Relaxed surfaces of Sc2GeO5 (P-1)

Miller indices refer to the conventional cell with roughly a = 7.8 Å, b = 8.7 Å, c = 6.4 Å, alpha = 90.0°, beta = 101.1°, gamma = 106.0°. A slab's termination, or an adsorbate's site, needn't be the most stable one. Unless it was free, the lattice is the bulk crystal's, which may come from another functional.

A (010) slab (8 Ge, 40 O and 16 Sc atoms), relaxed in r2SCAN:
64
Lattice="6.2102 0 0 -1.478 7.5736 0 0 0 30.7265" pbc="T T F"
O -0.725 4.281 7.492
O 2.491 4.205 7.6
Sc 0.934 5.279 8.056
O 2.065 7.099 8.214
Ge 4.029 3.875 8.326
O -0.676 7 8.636
O 3.907 2.122 8.742
Sc 5.237 0.498 8.763
Sc 2.257 0.856 9.01
O 0.526 1.975 9.328
O 4.061 4.696 9.93
O 0.648 4.727 10.039
Sc -0.775 6.18 10.562
Ge 0.529 3.084 10.685
O 3.684 7.443 10.692
O 0.839 7.515 10.854
O 1.981 2.739 11.627
O 5.349 2.85 11.732
Sc 3.595 4.033 11.782
Ge 2.311 7.195 11.756
O 2.276 5.575 12.413
O 5.075 5.572 12.471
O 3.777 0.728 13.116
O 0.454 0.604 13.532
Sc 2.114 1.829 13.662
Sc 5.225 2.163 13.713
O 3.487 3.381 13.756
Ge -1.062 6.468 13.979
O 0.716 3.254 14.292
Sc 2.046 4.928 14.369
O 0.412 6.171 14.894
O 3.76 6.045 14.961
O 2.274 1.667 15.832
O 5.137 1.793 15.765
Sc 0.641 2.91 16.357
O 1.97 4.584 16.435
Ge 3.749 1.37 16.748
O -0.801 4.457 16.971
Sc 3.672 5.676 17.013
Sc 0.572 6.009 17.065
O 2.232 7.235 17.195
O -1.091 7.11 17.61
O 0.411 2.263 18.314
O 3.822 2.267 18.255
Sc 5.302 3.805 18.945
Ge 0.375 0.643 18.97
O 3.547 4.989 18.994
O 0.706 5.1 19.1
O 1.847 0.323 19.873
O 5.213 0.396 20.034
Ge 2.157 4.754 20.041
Sc 3.461 1.658 20.165
O 2.038 3.111 20.688
O 4.836 3.142 20.796
O 2.16 5.863 21.398
Sc 0.429 6.982 21.716
O 4.989 5.716 21.984
Sc 3.66 7.341 21.964
O 3.362 0.838 22.091
Ge 4.867 3.963 22.401
O 0.622 0.74 22.512
Sc 1.752 2.56 22.671
O 0.195 3.634 23.126
O 3.412 3.557 23.234

A (100) slab (8 Ge, 40 O and 16 Sc atoms), relaxed in r2SCAN:
64
Lattice="6.2102 0 0 0.1893 8.6636 0 0 0 28.04" pbc="T T F"
O 0.965 7.499 7.496
O 4.069 7.616 7.486
O 0.891 2.784 7.721
O 3.938 3.672 7.725
Sc 0.884 0.786 7.843
Sc 3.947 5.672 7.858
Ge 3.97 0.012 8.847
O 5.353 1.083 8.785
O 5.691 5.36 8.783
Ge 0.859 6.431 8.849
O 2.575 1.081 8.867
Sc 5.519 3.225 8.924
O 2.261 5.373 8.888
Sc 2.417 3.227 9.016
O 0.862 7.401 10.32
O 4.139 7.675 10.302
O 0.813 2.997 10.413
O 4.024 3.474 10.438
Sc 2.508 7.508 11.583
O 2.173 0.994 11.888
O 5.535 0.983 11.95
Ge 0.746 2.019 11.862
Ge 4.112 4.403 11.929
Sc 5.607 7.549 11.882
O 2.657 5.397 11.998
O 5.517 5.464 12.049
O 1.084 7.288 13.089
O 3.89 7.846 13.074
Sc 3.797 1.254 13.152
O 0.778 3.14 13.227
O 4.175 3.249 13.257
Sc 1.027 5.202 13.3
Sc 2.416 7.721 14.74
O 5.289 1.011 14.783
O 2.476 1.12 14.813
Sc 5.668 3.006 14.888
O 5.764 5.077 14.966
O 2.36 5.635 14.951
O 0.786 7.526 16.042
O 4.137 7.459 15.991
O 3.93 3.276 16.09
Ge 5.542 8.52 16.111
Ge 2.508 2.241 16.178
O 1.082 3.265 16.152
Sc 4.047 5.374 16.158
Sc 0.936 5.415 16.457
O 5.44 0.785 17.602
O 2.441 1.263 17.627
O 5.515 5.248 17.738
O 2.582 5.523 17.72
Sc 0.837 1.033 19.024
Sc 3.946 1.035 19.116
O 0.679 3.179 19.173
Ge 5.495 4.247 19.193
Ge 2.584 6.492 19.191
O 1.183 7.55 19.152
O 4.112 3.177 19.255
O 3.963 7.563 19.257
Sc 2.37 3.474 20.197
Sc 5.707 7.252 20.182
O 5.526 0.588 20.315
O 2.363 1.475 20.319
O 2.478 5.425 20.544
O 5.585 5.308 20.554

A (101) slab (12 Ge, 60 O and 24 Sc atoms), relaxed in r2SCAN:
96
Lattice="8.6657 0 0 1.9614 10.6124 0 0 0 27.3006" pbc="T T F"
O 3.686 5.309 7.819
O 2.546 8.992 7.777
O 0.968 2.329 8.242
O 5.392 2.425 8.283
Sc 2.951 6.98 8.32
Sc 9.333 8.979 8.274
Sc 0.946 0.448 8.42
O 7.498 0.399 8.447
Sc 5.23 4.365 8.449
O 9.459 6.915 8.421
O 2.998 0.099 8.547
O 6.993 5.278 8.538
O 4.991 7.578 8.523
O 7.346 9.121 8.598
Ge 5.63 9.15 8.78
Ge 6.429 1.504 9.29
Ge 8.277 6.031 9.399
Sc 0.874 2.937 10.031
O 7.41 2.559 10.318
O 5.382 0.597 10.422
O 9.282 4.98 10.411
O 3.176 7.149 10.417
O 9.645 8.978 10.385
O 1.225 0.837 10.459
O 4.959 4.838 10.525
Sc 5.311 6.814 10.506
O 7.379 7.12 10.501
Sc 3.311 0.869 10.599
O 3.048 2.861 10.644
O 5.526 9.14 10.663
Sc 7.682 9.167 10.843
Ge 2.1 8.08 11.417
Ge 3.999 3.904 11.685
O 0.567 2.892 12.264
Sc 7.173 2.853 12.328
O 3 9.222 12.396
Sc 0.796 0.767 12.484
Sc 9.504 4.936 12.508
O 9.74 7.125 12.488
O 5.349 7.057 12.552
O 2.895 0.561 12.659
O 7.365 0.758 12.696
O 5.166 3.066 12.692
O 2.918 4.835 12.697
O 7.396 4.945 12.659
Sc 5.051 9.11 12.813
O 7.201 9.44 12.787
Ge 6.357 6.01 13.558
Ge 8.199 10.522 13.743
O 7.355 7.093 14.513
Sc 9.505 7.422 14.487
O 5.199 0.975 14.641
O 1.011 1.085 14.604
O 7.429 2.855 14.608
O 5.23 5.162 14.605
O 1.034 5.359 14.641
O 9.207 9.475 14.748
Sc 3.091 0.985 14.792
Sc 3.133 5.153 14.816
O 4.816 9.407 14.812
O 2.891 7.311 14.905
O 3.362 3.028 15.036
Sc 5.421 3.067 14.973
Ge 8.596 2.017 15.615
Ge 3.79 8.453 15.883
Sc 6.874 7.366 16.458
O 9.03 7.392 16.638
O 0.881 3.059 16.657
Sc 9.283 5.051 16.701
O 7.636 1.082 16.776
O 2.704 5.084 16.842
O 7.177 9.412 16.799
Sc 9.245 9.718 16.795
O 3.313 0.94 16.889
O 7.213 5.323 16.879
O 4.911 7.555 16.915
O 2.714 9.384 16.883
O 5.185 3.361 16.982
Sc 3.055 2.983 17.27
Ge 6.279 10.501 17.901
Ge 6.166 4.416 18.011
Ge 8.926 7.383 18.52
O 7.21 7.412 18.703
O 5.602 0.642 18.762
O 9.596 5.821 18.754
O 9.565 8.955 18.778
Sc 7.365 1.555 18.851
Sc 2.983 5.472 18.881
O 5.096 5.521 18.853
O 5.097 9.617 18.88
O 7.203 3.495 19.018
Sc 5.223 7.553 19.027
Sc 2.939 9.552 18.981
O 2.96 3.591 19.059
O 0.243 0.611 19.481
O 3.344 7.54 19.524

A (012) slab (16 Ge, 80 O and 32 Sc atoms), relaxed in r2SCAN:
128
Lattice="7.7165 0 0 -3.5205 18.2004 0 0 0 27.5609" pbc="T T F"
O 3.843 1.595 8.207
O -0.003 7.412 8.16
O 2.772 9.854 8.533
O 4.112 12.942 8.585
O 1.655 3.699 8.845
O 0.491 16.247 8.83
O -0.789 13.557 8.907
Sc 1.053 8.86 9.147
Ge 3.14 2.837 9.204
O 4.918 7.309 9.315
Sc 2.637 11.743 9.27
Sc 3.511 14.771 9.261
O -0.001 1.317 9.371
Ge -1.061 6.82 9.431
O 3.495 16.701 9.351
Sc 0.083 18.14 9.428
O 1.832 13.782 9.587
Ge 0.296 14.717 9.591
Sc 0.006 3.224 9.743
O 4.041 4.276 9.834
Sc 4.048 9.088 9.941
Sc -2.122 12.625 9.93
O 6.695 5.151 10.037
O 0.939 10.757 10.139
Ge -3.381 17.989 10.145
Sc 3.33 6.096 10.232
O -1.705 17.397 10.27
O 2.412 7.99 10.404
O 2.879 1.684 10.525
O -0.348 8.025 10.564
O 4.073 11.108 10.563
O 4.735 14.24 10.817
O 5.713 2.418 11.228
O -0.108 14.932 11.317
O 0.79 17.786 11.392
O 1.764 5.692 11.508
Sc 5.291 4.295 11.623
O -1.198 11.64 11.603
O 0.63 3.153 11.703
Ge 0.46 11.062 11.815
O 3.768 18.143 11.842
O 4.494 6.232 11.895
O 4.978 8.982 11.856
Sc 0.959 7.58 12.059
Sc -0.922 16.789 12.077
Sc 3.94 1.554 12.185
O 2.699 15.209 12.356
O 3.399 3.545 12.503
Ge 1.788 4.229 12.496
Ge 4.291 14.48 12.505
Sc 4.786 10.94 12.572
O 1.406 12.321 12.607
Sc 7.037 1.874 12.675
O 0.714 9.575 12.715
Ge 5.323 7.529 12.775
Sc 2.167 17.177 12.833
O -0.773 6.889 13.018
Sc 0.917 14.284 12.968
O 2.43 0.476 13.173
O 4.202 12.887 13.218
O -2.334 15.652 13.213
O 6.03 3.748 13.483
O 5.418 0.886 13.599
O 0.341 16.145 13.639
O 3.293 10.343 13.922
O 1.737 7.401 13.962
O 1.124 4.539 14.078
O -1.748 10.836 14.348
O -0.568 13.601 14.343
O 4.725 7.811 14.388
O 0.212 1.399 14.543
Sc 2.718 12.204 14.593
Sc 1.467 9.31 14.728
Ge 1.832 0.759 14.786
O 2.921 16.912 14.846
Sc 0.117 6.413 14.886
O 2.228 14.167 14.954
Sc -1.152 15.548 14.989
Ge 5.367 4.058 15.065
O 3.756 4.742 15.058
Ge -0.657 12.007 15.055
O 0.935 11.279 15.205
Sc 3.214 6.733 15.376
Sc 6.196 0.707 15.502
Sc 4.556 9.698 15.484
O 2.66 2.055 15.666
O -0.134 8.345 15.719
Ge 3.174 15.425 15.746
O -1.344 17.506 15.704
Sc 1.864 3.992 15.938
O 6.524 5.134 15.858
O 4.832 14.847 15.958
O 5.39 2.595 16.052
O 2.844 8.701 16.169
O 3.743 11.556 16.243
O 1.442 5.869 16.332
O -1.1 12.248 16.744
O 7.502 0.262 16.997
O 4.276 6.603 17.036
O -0.439 15.379 16.998
O 4.743 0.297 17.157
Sc 3.825 2.191 17.329
O 5.339 9.091 17.291
Ge -0.702 8.499 17.416
O 2.695 15.731 17.422
O 0.46 3.136 17.524
Sc -1.961 13.863 17.631
Sc -0.414 17.399 17.62
O 3.114 4.012 17.727
Sc -0.568 5.063 17.818
Ge 3.338 11.77 17.97
O 1.803 12.706 17.974
Ge 0.5 1.467 18.13
Sc 3.551 8.348 18.133
O 2.237 0.978 18.246
O -0.56 6.97 18.19
O 0.139 9.787 18.21
Sc 0.123 11.716 18.3
Sc 0.997 14.744 18.291
Ge 4.015 5.45 18.357
Sc 2.581 17.628 18.414
O 5.499 4.588 18.716
O 3.143 10.241 18.731
O 4.423 12.93 18.654
O -0.478 13.546 18.976
O 0.862 16.634 19.028
O 7.158 0.875 19.401
O 3.312 6.692 19.354
